Relaxed structures from a DFT study of Os on Nb's site at the top of the slip by 1/2[1-11] on (110) in Nb (Im-3m)

They can include metastable forms and reference structures, such as a clean host or a free molecule. Learned potentials proposed many of the starting structures, and made any amorphous part.

A guest at one site (Nb107Os), relaxed in r2SCAN with the slip held:
108
Lattice="7.6295 -5.3949 0 1.9074 10.7897 0 -1.4305 0 21.1812" pbc="T T T"
Nb 5.721 -4.047 1.071
Nb 4.773 -1.354 1.072
Nb 7.631 -1.356 1.09
Nb 1.914 -1.349 1.073
Nb 0.964 1.346 1.071
Nb 3.82 1.347 1.1
Nb 6.674 1.348 1.104
Nb 2.859 4.049 1.106
Nb 8.58 4.044 1.077
Nb 5.714 4.055 1.106
Nb 1.903 6.744 1.096
Nb 4.761 6.751 1.078
Nb 3.815 -2.699 3.407
Nb 6.693 -2.709 3.423
Nb 0.004 -0.002 3.402
Nb 2.872 0.005 3.421
Nb 5.734 -0.013 3.447
Nb 1.914 2.701 3.438
Nb 7.622 2.697 3.438
Nb 0.949 5.396 3.441
Nb 6.669 5.39 3.421
Nb 2.846 8.1 3.429
Nb 4.766 2.7 3.459
Nb 3.799 5.409 3.453
Nb 5.711 -4.044 5.712
Nb 1.928 -1.356 5.718
Nb 4.788 -1.367 5.754
Nb 7.642 -1.363 5.761
Nb 0.96 1.325 5.754
Nb 3.836 1.347 5.769
Nb 6.68 1.34 5.782
Nb 5.699 4.048 5.772
Nb 2.849 4.06 5.786
Nb 8.581 4.07 5.758
Nb 1.89 6.762 5.768
Nb 4.75 6.756 5.76
Os 0.005 0.005 7.941
Nb 2.85 0.019 8.041
Nb 6.693 5.367 8.041
Nb 6.73 -2.874 8.089
Nb 3.818 -2.704 8.072
Nb 5.732 -0.096 8.12
Nb 1.922 2.706 8.115
Nb 4.765 2.696 8.122
Nb 7.615 2.693 8.116
Nb 0.95 5.398 8.137
Nb 3.797 5.492 8.124
Nb 2.808 8.272 8.094
Nb 5.249 -2.653 10.545
Nb 1.365 0 10.472
Nb 8.19 5.379 10.463
Nb 4.291 8.058 10.546
Nb 4.236 0.024 10.57
Nb 7.12 0.049 10.619
Nb 3.326 2.687 10.613
Nb 6.204 2.723 10.611
Nb 0.456 2.761 10.604
Nb 2.405 5.339 10.622
Nb 5.3 5.393 10.567
Nb 1.449 8.005 10.607
Nb 3.326 -1.354 12.912
Nb 6.177 -1.335 12.93
Nb -0.482 1.348 12.887
Nb 2.366 1.335 12.922
Nb 5.231 1.357 12.948
Nb 1.424 4.042 12.936
Nb 4.306 4.044 12.946
Nb 7.171 4.06 12.909
Nb 0.48 6.743 12.935
Nb 3.359 6.731 12.928
Nb 6.214 6.752 12.904
Nb 2.39 9.438 12.889
Nb 5.247 -2.697 15.225
Nb 1.428 0.001 15.225
Nb 4.282 0.005 15.247
Nb 0.479 2.698 15.239
Nb 5.254 5.392 15.24
Nb 8.111 5.392 15.219
Nb 1.431 8.091 15.233
Nb 4.29 8.091 15.226
Nb 7.144 0.002 15.259
Nb 3.34 2.697 15.267
Nb 6.195 2.699 15.26
Nb 2.389 5.392 15.258
Nb 3.336 -1.346 17.576
Nb 6.199 -1.347 17.591
Nb -0.475 1.348 17.573
Nb 2.38 1.354 17.594
Nb 5.243 1.351 17.614
Nb 1.429 4.048 17.604
Nb 4.29 4.046 17.61
Nb 7.155 4.04 17.586
Nb 0.478 6.741 17.596
Nb 3.34 6.744 17.587
Nb 6.204 6.74 17.572
Nb 2.384 9.44 17.569
Nb 5.249 -2.704 19.912
Nb 1.434 -0.001 19.916
Nb 4.29 -0.001 19.937
Nb 7.146 0.002 19.939
Nb 0.477 2.696 19.93
Nb 3.336 2.701 19.949
Nb 6.196 2.699 19.94
Nb 2.379 5.398 19.941
Nb 5.247 5.394 19.926
Nb 8.112 5.391 19.909
Nb 1.43 8.095 19.92
Nb 4.295 8.092 19.909

A guest at one site (Nb107Os), relaxed in r2SCAN with the slip held:
108
Lattice="7.6295 -5.3949 0 1.9074 10.7897 0 -1.4305 0 21.1812" pbc="T T T"
Nb 5.728 -4.052 1.096
Nb 4.769 -1.35 1.07
Nb 7.637 -1.354 1.096
Nb 1.902 -1.343 1.096
Nb 0.955 1.348 1.089
Nb 6.674 1.343 1.097
Nb 3.81 1.353 1.097
Nb 2.86 4.047 1.093
Nb 5.72 4.046 1.09
Nb 8.582 4.047 1.092
Nb 1.907 6.744 1.088
Nb 4.769 6.75 1.096
Nb 3.817 -2.691 3.438
Nb 6.674 -2.702 3.424
Nb 2.863 0.003 3.424
Nb 5.721 -0.007 3.438
Nb 4.772 2.697 3.434
Nb 7.635 2.702 3.436
Nb 0.954 5.393 3.435
Nb 3.809 5.39 3.436
Nb 6.671 5.396 3.433
Nb 2.861 8.096 3.434
Nb 0.017 0.031 3.468
Nb 1.89 2.667 3.469
Nb 5.765 -4.051 5.737
Nb 7.651 -1.405 5.74
Nb 1.888 -1.291 5.741
Nb 4.769 -1.349 5.743
Os 0.955 1.347 5.73
Nb 6.674 1.339 5.741
Nb 3.771 1.352 5.736
Nb 2.862 4.045 5.743
Nb 5.721 4.046 5.749
Nb 8.582 4.047 5.742
Nb 1.908 6.745 5.745
Nb 4.769 6.753 5.742
Nb 0.016 0.026 8.026
Nb 1.894 2.674 8.029
Nb 3.806 -2.686 8.066
Nb 6.676 -2.7 8.076
Nb 2.862 0.002 8.078
Nb 5.731 -0.012 8.066
Nb 4.771 2.685 8.078
Nb 7.635 2.705 8.078
Nb 0.954 5.383 8.077
Nb 3.808 5.386 8.078
Nb 6.672 5.407 8.078
Nb 2.859 8.105 8.078
Nb 5.232 -2.699 10.584
Nb 1.436 0 10.56
Nb 4.306 0.002 10.584
Nb 7.15 0.005 10.578
Nb 0.473 2.695 10.56
Nb 3.335 2.692 10.561
Nb 6.206 2.704 10.579
Nb 2.376 5.389 10.582
Nb 5.237 5.392 10.58
Nb 8.11 5.398 10.558
Nb 1.437 8.097 10.584
Nb 4.293 8.089 10.578
Nb 6.199 -1.351 12.927
Nb 3.336 -1.344 12.927
Nb -0.475 1.346 12.92
Nb 2.381 1.353 12.92
Nb 5.243 1.352 12.926
Nb 1.43 4.042 12.92
Nb 4.291 4.046 12.925
Nb 7.157 4.045 12.923
Nb 0.478 6.741 12.929
Nb 3.338 6.743 12.928
Nb 6.2 6.742 12.925
Nb 2.384 9.445 12.922
Nb 5.245 -2.699 15.243
Nb 1.429 0.001 15.242
Nb 4.29 -0.001 15.245
Nb 7.152 -0.001 15.246
Nb 0.477 2.698 15.244
Nb 3.339 2.7 15.244
Nb 6.199 2.696 15.247
Nb 2.386 5.395 15.247
Nb 5.246 5.395 15.245
Nb 8.106 5.394 15.244
Nb 1.43 8.091 15.246
Nb 4.292 8.093 15.248
Nb 6.2 -1.351 17.592
Nb 3.337 -1.347 17.594
Nb -0.477 1.349 17.595
Nb 5.245 1.348 17.595
Nb 2.381 1.351 17.592
Nb 1.432 4.048 17.593
Nb 4.292 4.046 17.594
Nb 7.153 4.043 17.593
Nb 0.478 6.743 17.593
Nb 3.337 6.744 17.596
Nb 6.201 6.741 17.592
Nb 2.383 9.443 17.593
Nb 5.247 -2.7 19.937
Nb 1.431 0.001 19.938
Nb 4.294 0.001 19.927
Nb 7.15 -0.002 19.936
Nb 0.48 2.702 19.931
Nb 3.337 2.696 19.936
Nb 6.199 2.697 19.937
Nb 2.383 5.395 19.936
Nb 5.246 5.397 19.935
Nb 8.104 5.39 19.93
Nb 1.43 8.095 19.936
Nb 4.292 8.091 19.927

A guest at one site (Nb107Os), relaxed in r2SCAN with the slip held:
108
Lattice="7.6295 -5.3949 0 1.9074 10.7897 0 -1.4305 0 21.1812" pbc="T T T"
Nb 5.721 -4.048 1.084
Nb 4.768 -1.355 1.094
Nb 1.91 -1.349 1.086
Nb 7.63 -1.349 1.092
Nb 0.937 1.32 1.135
Nb 3.817 1.348 1.093
Nb 6.679 1.354 1.094
Nb 2.856 4.042 1.095
Nb 5.717 4.048 1.092
Nb 8.599 4.074 1.134
Nb 1.908 6.746 1.092
Nb 4.771 6.749 1.094
Nb 6.696 -2.756 3.419
Nb 3.815 -2.698 3.418
Os -0.001 0.001 3.416
Nb 2.81 -0.001 3.418
Nb 5.715 -0.014 3.423
Nb 1.911 2.699 3.424
Nb 4.769 2.698 3.427
Nb 7.625 2.697 3.422
Nb 0.953 5.394 3.424
Nb 3.822 5.408 3.423
Nb 6.728 5.395 3.417
Nb 2.841 8.151 3.419
Nb 5.722 -4.044 5.73
Nb 1.909 -1.351 5.73
Nb 4.772 -1.356 5.722
Nb 7.631 -1.352 5.729
Nb 0.941 1.32 5.688
Nb 3.818 1.345 5.73
Nb 6.68 1.355 5.729
Nb 2.855 4.041 5.73
Nb 5.719 4.051 5.729
Nb 8.598 4.074 5.687
Nb 1.904 6.747 5.728
Nb 4.766 6.75 5.721
Nb 3.813 -2.699 8.081
Nb 6.69 -2.7 8.069
Nb 0.002 -0.001 8.07
Nb 2.855 -0.003 8.065
Nb 5.722 -0.006 8.07
Nb 1.912 2.695 8.075
Nb 4.77 2.699 8.077
Nb 7.626 2.702 8.073
Nb 0.953 5.395 8.079
Nb 3.814 5.401 8.069
Nb 6.684 5.399 8.063
Nb 2.845 8.093 8.069
Nb 5.248 -2.695 10.577
Nb 1.43 0 10.578
Nb 4.291 0.003 10.576
Nb 7.151 0 10.581
Nb 0.478 2.699 10.577
Nb 3.339 2.698 10.582
Nb 6.199 2.695 10.581
Nb 2.385 5.395 10.581
Nb 5.246 5.393 10.576
Nb 8.105 5.395 10.577
Nb 1.429 8.092 10.577
Nb 4.292 8.091 10.576
Nb 3.338 -1.35 12.928
Nb 6.199 -1.349 12.929
Nb -0.479 1.349 12.928
Nb 2.385 1.348 12.928
Nb 5.246 1.348 12.931
Nb 1.432 4.046 12.931
Nb 4.291 4.047 12.93
Nb 7.152 4.047 12.93
Nb 0.477 6.743 12.93
Nb 3.34 6.746 12.929
Nb 6.198 6.744 12.928
Nb 2.384 9.442 12.925
Nb 5.246 -2.699 15.249
Nb 1.429 0.002 15.248
Nb 0.477 2.699 15.249
Nb 5.247 5.394 15.25
Nb 1.429 8.095 15.249
Nb 4.291 -0.002 15.252
Nb 7.152 0 15.251
Nb 3.338 2.697 15.251
Nb 6.199 2.696 15.251
Nb 2.384 5.395 15.252
Nb 8.107 5.395 15.251
Nb 4.291 8.093 15.25
Nb 6.199 -1.351 17.602
Nb 3.339 -1.348 17.594
Nb 2.384 1.347 17.601
Nb 5.247 1.349 17.602
Nb -0.474 1.353 17.598
Nb 1.43 4.046 17.602
Nb 4.292 4.048 17.601
Nb 7.15 4.043 17.598
Nb 0.478 6.745 17.601
Nb 3.335 6.743 17.594
Nb 6.199 6.743 17.603
Nb 2.383 9.442 17.603
Nb 5.254 -2.704 19.944
Nb 1.423 0.006 19.944
Nb 4.289 -0.004 19.944
Nb 7.151 0 19.937
Nb 0.477 2.695 19.942
Nb 3.337 2.697 19.935
Nb 6.197 2.7 19.941
Nb 2.386 5.399 19.943
Nb 5.254 5.389 19.943
Nb 8.107 5.394 19.94
Nb 1.423 8.099 19.943
Nb 4.293 8.092 19.92

A guest at one site (Nb107Os), relaxed in r2SCAN with the slip held:
108
Lattice="7.6295 -5.3949 0 1.9074 10.7897 0 -1.4305 0 21.1812" pbc="T T T"
Nb 5.781 -4.046 1.078
Nb 7.649 -1.405 1.08
Nb 1.889 -1.293 1.079
Nb 4.769 -1.349 1.08
Os 0.955 1.348 1.081
Nb 3.756 1.349 1.079
Nb 6.665 1.337 1.08
Nb 2.863 4.05 1.082
Nb 5.721 4.046 1.08
Nb 8.581 4.042 1.079
Nb 1.907 6.744 1.08
Nb 4.778 6.756 1.08
Nb 3.817 -2.694 3.406
Nb 6.674 -2.698 3.414
Nb 0.018 0.026 3.365
Nb 2.862 0 3.415
Nb 5.719 -0.004 3.407
Nb 1.89 2.672 3.367
Nb 4.77 2.696 3.411
Nb 7.634 2.702 3.41
Nb 0.952 5.393 3.411
Nb 3.81 5.39 3.41
Nb 6.675 5.395 3.41
Nb 2.862 8.095 3.411
Nb 5.73 -4.05 5.723
Nb 7.637 -1.353 5.723
Nb 1.9 -1.344 5.724
Nb 4.768 -1.349 5.741
Nb 0.953 1.349 5.723
Nb 6.675 1.345 5.723
Nb 3.806 1.353 5.722
Nb 2.861 4.045 5.726
Nb 5.722 4.046 5.731
Nb 8.584 4.047 5.725
Nb 1.908 6.744 5.73
Nb 4.77 6.747 5.723
Nb 3.814 -2.697 8.081
Nb 6.68 -2.7 8.073
Nb -0.002 -0.003 8.078
Nb 2.858 0.003 8.072
Nb 5.722 -0.003 8.082
Nb 1.909 2.703 8.079
Nb 4.769 2.697 8.075
Nb 7.629 2.698 8.075
Nb 0.952 5.397 8.076
Nb 3.815 5.394 8.076
Nb 6.676 5.394 8.074
Nb 2.862 8.092 8.076
Nb 5.247 -2.697 10.581
Nb 1.43 -0.001 10.582
Nb 4.289 0 10.583
Nb 7.153 0.001 10.584
Nb 0.476 2.698 10.584
Nb 3.338 2.698 10.584
Nb 6.199 2.698 10.584
Nb 2.386 5.395 10.585
Nb 5.246 5.396 10.582
Nb 8.105 5.393 10.586
Nb 1.43 8.09 10.584
Nb 4.293 8.093 10.583
Nb 3.337 -1.348 12.932
Nb 6.199 -1.349 12.933
Nb -0.476 1.349 12.935
Nb 5.244 1.349 12.935
Nb 2.382 1.35 12.932
Nb 1.431 4.047 12.934
Nb 4.292 4.047 12.933
Nb 7.153 4.045 12.934
Nb 0.477 6.742 12.933
Nb 3.338 6.743 12.935
Nb 6.202 6.743 12.933
Nb 2.383 9.441 12.933
Nb 4.29 8.091 15.249
Nb 5.247 -2.698 15.259
Nb 1.429 0 15.259
Nb 4.292 0.002 15.25
Nb 7.151 -0.001 15.258
Nb 0.48 2.7 15.256
Nb 3.338 2.697 15.258
Nb 6.199 2.7 15.258
Nb 2.384 5.394 15.258
Nb 5.246 5.397 15.257
Nb 8.105 5.392 15.255
Nb 1.431 8.092 15.258
Nb 6.207 -1.353 17.609
Nb 3.339 -1.348 17.586
Nb -0.476 1.347 17.606
Nb 5.242 1.346 17.608
Nb 2.377 1.353 17.61
Nb 1.43 4.045 17.607
Nb 4.29 4.046 17.601
Nb 7.151 4.048 17.606
Nb 0.476 6.743 17.601
Nb 3.34 6.748 17.607
Nb 6.207 6.739 17.607
Nb 2.378 9.445 17.608
Nb 5.243 -2.696 19.931
Nb 1.434 -0.002 19.934
Nb 4.289 -0.004 19.944
Nb 7.151 -0.002 19.939
Nb 3.339 2.696 19.94
Nb 6.203 2.703 19.94
Nb 2.38 5.391 19.941
Nb 5.245 5.397 19.937
Nb 1.432 8.093 19.938
Nb 4.294 8.096 19.943
Nb 0.458 2.669 19.984
Nb 8.125 5.423 19.983

A guest at one site (Nb107Os), relaxed in r2SCAN with the slip held:
108
Lattice="7.6295 -5.3949 0 1.9074 10.7897 0 -1.4305 0 21.1812" pbc="T T T"
Nb 1.927 -1.322 1.024
Nb 3.797 1.321 1.025
Nb 5.726 -4.042 1.064
Nb 7.627 -1.353 1.064
Nb 4.772 -1.35 1.074
Nb 6.676 1.347 1.067
Nb 0.951 1.351 1.073
Nb 2.858 4.044 1.068
Nb 5.717 4.041 1.065
Nb 8.582 4.048 1.067
Nb 1.91 6.749 1.065
Nb 4.77 6.745 1.067
Nb 3.807 -2.694 3.405
Nb 6.676 -2.697 3.429
Nb 0.008 -0.004 3.405
Nb 2.861 -0.001 3.408
Nb 5.715 0.006 3.406
Nb 1.914 2.693 3.406
Nb 4.768 2.696 3.407
Nb 7.63 2.698 3.413
Nb 0.951 5.393 3.408
Nb 3.815 5.395 3.413
Nb 6.678 5.397 3.406
Nb 2.861 8.094 3.406
Nb 5.721 -4.048 5.738
Nb 1.906 -1.352 5.733
Nb 4.767 -1.349 5.729
Nb 7.63 -1.347 5.738
Nb 0.956 1.348 5.729
Nb 3.816 1.35 5.733
Nb 6.674 1.348 5.73
Nb 2.861 4.045 5.731
Nb 5.721 4.046 5.728
Nb 8.585 4.048 5.73
Nb 1.908 6.745 5.73
Nb 4.769 6.745 5.73
Nb 3.814 -2.697 8.083
Nb 6.676 -2.698 8.082
Nb 0.002 0.001 8.082
Nb 2.861 0 8.082
Nb 5.721 0.001 8.083
Nb 1.909 2.697 8.083
Nb 4.77 2.697 8.082
Nb 7.629 2.698 8.082
Nb 0.954 5.394 8.082
Nb 3.815 5.394 8.083
Nb 6.675 5.396 8.081
Nb 2.86 8.092 8.083
Nb 5.245 -2.697 10.589
Nb 1.431 0 10.589
Nb 4.29 -0.001 10.589
Nb 7.153 -0.001 10.59
Nb 0.478 2.697 10.588
Nb 3.339 2.698 10.588
Nb 6.199 2.697 10.589
Nb 2.384 5.396 10.588
Nb 5.245 5.396 10.589
Nb 8.108 5.394 10.588
Nb 1.429 8.092 10.589
Nb 4.29 8.092 10.588
Nb 3.336 -1.348 12.942
Nb 6.2 -1.347 12.933
Nb -0.475 1.349 12.942
Nb 5.244 1.347 12.941
Nb 2.385 1.352 12.938
Nb 1.43 4.044 12.941
Nb 4.291 4.044 12.941
Nb 7.154 4.047 12.94
Nb 0.478 6.744 12.942
Nb 3.338 6.745 12.94
Nb 6.198 6.742 12.933
Nb 2.383 9.44 12.938
Nb 5.245 -2.698 15.242
Nb 1.43 0.001 15.263
Nb 4.284 0.004 15.266
Nb 7.15 -0.002 15.265
Nb 0.484 2.694 15.266
Nb 3.338 2.695 15.265
Nb 6.198 2.697 15.258
Nb 2.384 5.395 15.258
Nb 5.248 5.397 15.263
Nb 8.114 5.389 15.265
Nb 1.431 8.094 15.263
Nb 4.285 8.097 15.264
Nb 3.34 -1.351 17.598
Nb 6.195 -1.353 17.607
Nb -0.481 1.35 17.597
Nb 2.365 1.322 17.647
Nb 5.246 1.347 17.604
Nb 1.429 4.044 17.603
Nb 4.289 4.041 17.605
Nb 7.152 4.048 17.604
Nb 0.482 6.749 17.605
Nb 3.341 6.745 17.603
Nb 6.202 6.748 17.607
Nb 2.402 9.469 17.646
Nb 5.245 -2.697 19.926
Os 1.431 0 19.926
Nb 4.234 0 19.926
Nb 7.143 -0.013 19.926
Nb 0.496 2.642 19.926
Nb 3.341 2.7 19.927
Nb 6.199 2.697 19.926
Nb 2.384 5.395 19.926
Nb 5.255 5.408 19.926
Nb 8.164 5.395 19.926
Nb 1.428 8.089 19.925
Nb 4.273 8.148 19.926
